Relaxed structures from a DFT study of the aqueous equilibrium [Ir(NH3)(H2O)5]³⁺ + NH3 ⇌ [Ir(NH3)2(H2O)4]³⁺ + H2O

They can include metastable forms and fragments. Learned potentials proposed many of the starting structures.

A dissolved species (14 H, 1 Ir, 2 N and 4 O atoms, charge +3, singlet), relaxed in B3LYP-D4 in a continuum of water:
21
pbc="F F F"
Ir -0.031 0.119 0.034
N 1.596 -1.13 0.195
H 2.447 -0.607 0.433
H 1.788 -1.624 -0.684
H 1.478 -1.848 0.919
N -1.261 -1.496 -0.286
H -1.231 -2.169 0.49
H -2.243 -1.213 -0.39
H -1.01 -2.012 -1.137
O 0.311 0.214 -2.005
O 1.161 1.827 0.366
O -1.698 1.406 -0.102
O -0.336 0.05 2.078
H 1.099 0.733 -2.249
H -0.43 0.603 -2.506
H 1.625 1.824 1.223
H 1.846 1.983 -0.309
H -1.467 2.34 0.055
H -2.15 1.387 -0.965
H -1.182 0.45 2.353
H -0.314 -0.836 2.486

A dissolved species (14 H, 1 Ir, 2 N and 4 O atoms, charge +3, singlet), relaxed in B3LYP-D4 in a continuum of water:
21
pbc="F F F"
Ir -0.022 -0.015 -0.032
N 0.101 -0.64 1.922
H -0.779 -0.489 2.43
H 0.314 -1.642 1.992
H 0.834 -0.145 2.443
N -0.396 1.907 0.586
H -0.551 2.53 -0.215
H 0.386 2.303 1.122
H -1.23 1.975 1.181
O 0.316 -1.996 -0.681
O -0.15 0.656 -2.029
O -2.052 -0.416 0.013
O 2.005 0.404 -0.001
H 0.236 -2.097 -1.647
H 2.565 -0.394 -0.031
H -2.568 0.072 -0.656
H -0.896 0.274 -2.526
H -2.258 -1.359 -0.127
H 1.194 -2.352 -0.451
H 0.647 0.459 -2.554
H 2.303 0.966 -0.74

A dissolved species (14 H, 1 Ir, 2 N and 4 O atoms, charge +3, singlet), relaxed in B3LYP-D4 in a continuum of water:
21
pbc="F F F"
Ir -0.019 -0.02 -0.032
N 0.119 -0.645 1.921
H -0.73 -0.43 2.457
H 0.261 -1.66 1.991
H 0.903 -0.202 2.414
N -0.399 1.901 0.592
H -0.532 2.53 -0.208
H 0.368 2.291 1.152
H -1.249 1.964 1.165
O 0.317 -1.998 -0.688
O -0.156 0.656 -2.026
O -2.049 -0.418 0.02
O 2.01 0.391 -0.007
H 0.289 -2.086 -1.658
H 2.563 -0.383 -0.222
H -2.558 0.034 -0.679
H -0.941 0.324 -2.499
H -2.254 -1.367 -0.073
H 1.171 -2.379 -0.414
H 0.609 0.406 -2.575
H 2.276 1.09 -0.634

A dissolved species with 12 outer waters (38 H, 1 Ir, 2 N and 16 O atoms, charge +3, singlet), relaxed in B3LYP-D4 in a continuum of water:
57
pbc="F F F"
Ir 0.145 0.896 0.715
N 0.654 -0.016 2.492
H -0.056 0.135 3.219
H 0.76 -1.03 2.38
H 1.544 0.335 2.86
N -0.278 2.662 1.69
H -0.767 3.327 1.082
H 0.573 3.131 2.016
H -0.876 2.505 2.513
O 0.593 -0.936 -0.227
O -0.374 1.858 -1.088
O -1.83 0.289 0.988
O 2.111 1.502 0.556
H 0.293 -1.047 -1.181
H 2.694 0.733 0.317
H -2.41 0.666 0.273
H -1.315 1.656 -1.335
H -1.907 -0.712 0.876
H 1.575 -1.076 -0.224
H 0.201 1.575 -1.87
H 2.302 2.255 -0.091
O -1.876 -2.267 0.472
H -0.916 -2.371 0.355
H -2.169 -2.949 1.131
O -2.936 1.106 -1.296
H -3.056 0.201 -1.68
H -3.73 1.621 -1.505
O 3.876 -1.954 2.483
H 3.228 -2.618 2.768
H 3.891 -1.304 3.204
O 3.252 -0.864 0.083
H 3.527 -1.279 0.942
H 3.937 -1.077 -0.567
O 2.647 3.481 -1.062
H 1.814 4.013 -1.128
H 3.302 4.073 -0.663
O 1.014 1.058 -3.145
H 1.957 0.968 -2.937
H 0.652 0.138 -3.136
O 0.743 -3.765 -3.588
H 0.862 -4.401 -2.865
H 1.615 -3.713 -4.012
O -0.18 -1.336 -2.717
H -1.159 -1.42 -2.628
H 0.151 -2.213 -3.031
O -2.798 -4.099 2.251
H -2.255 -4.901 2.321
H -2.844 -3.756 3.158
O -2.827 -1.5 -2.001
H -2.63 -1.912 -1.126
H -3.503 -2.053 -2.421
O -2.004 1.133 3.674
H -2.27 0.77 2.806
H -2.817 1.185 4.197
O 0.164 4.6 -1.142
H -0.101 5.006 -1.981
H -0.19 3.684 -1.173
